Relaxed surfaces of Zr9SiTe15 (P3m1)

Miller indices refer to the conventional cell with roughly a = 8.1 Å, c = 13.6 Å. A slab's termination, or an adsorbate's site, needn't be the most stable one. Unless it was free, the lattice is the bulk crystal's, which may come from another functional.

A (0001) slab (1 Si, 15 Te and 9 Zr atoms), relaxed in r2SCAN with the first 9 atoms held:
25
Lattice="8.0638 0 0 -4.0319 6.9835 0 0 0 25.3926" pbc="T T F"
Te 0 4.656 11.038
Te 2.086 1.205 11.051
Te 5.978 1.205 11.051
Te 4.032 4.574 11.051
Zr 0 0 12.662
Te 0 2.361 14.337
Te -1.988 5.803 14.337
Te 1.988 5.803 14.337
Te 4.032 2.328 14.463
Te 0 2.296 7.499
Te -2.044 5.836 7.499
Te 2.044 5.836 7.499
Te 4.032 2.328 7.575
Zr -1.952 3.528 9.215
Zr 1.952 3.528 9.215
Zr 0 6.91 9.215
Zr 0 0 9.371
Zr 0 0 16.136
Zr -1.971 3.518 16.226
Zr 1.971 3.518 16.226
Zr 0 6.931 16.226
Si 0 4.656 17.497
Te 1.984 1.145 17.903
Te 6.08 1.145 17.903
Te 4.032 4.693 17.903
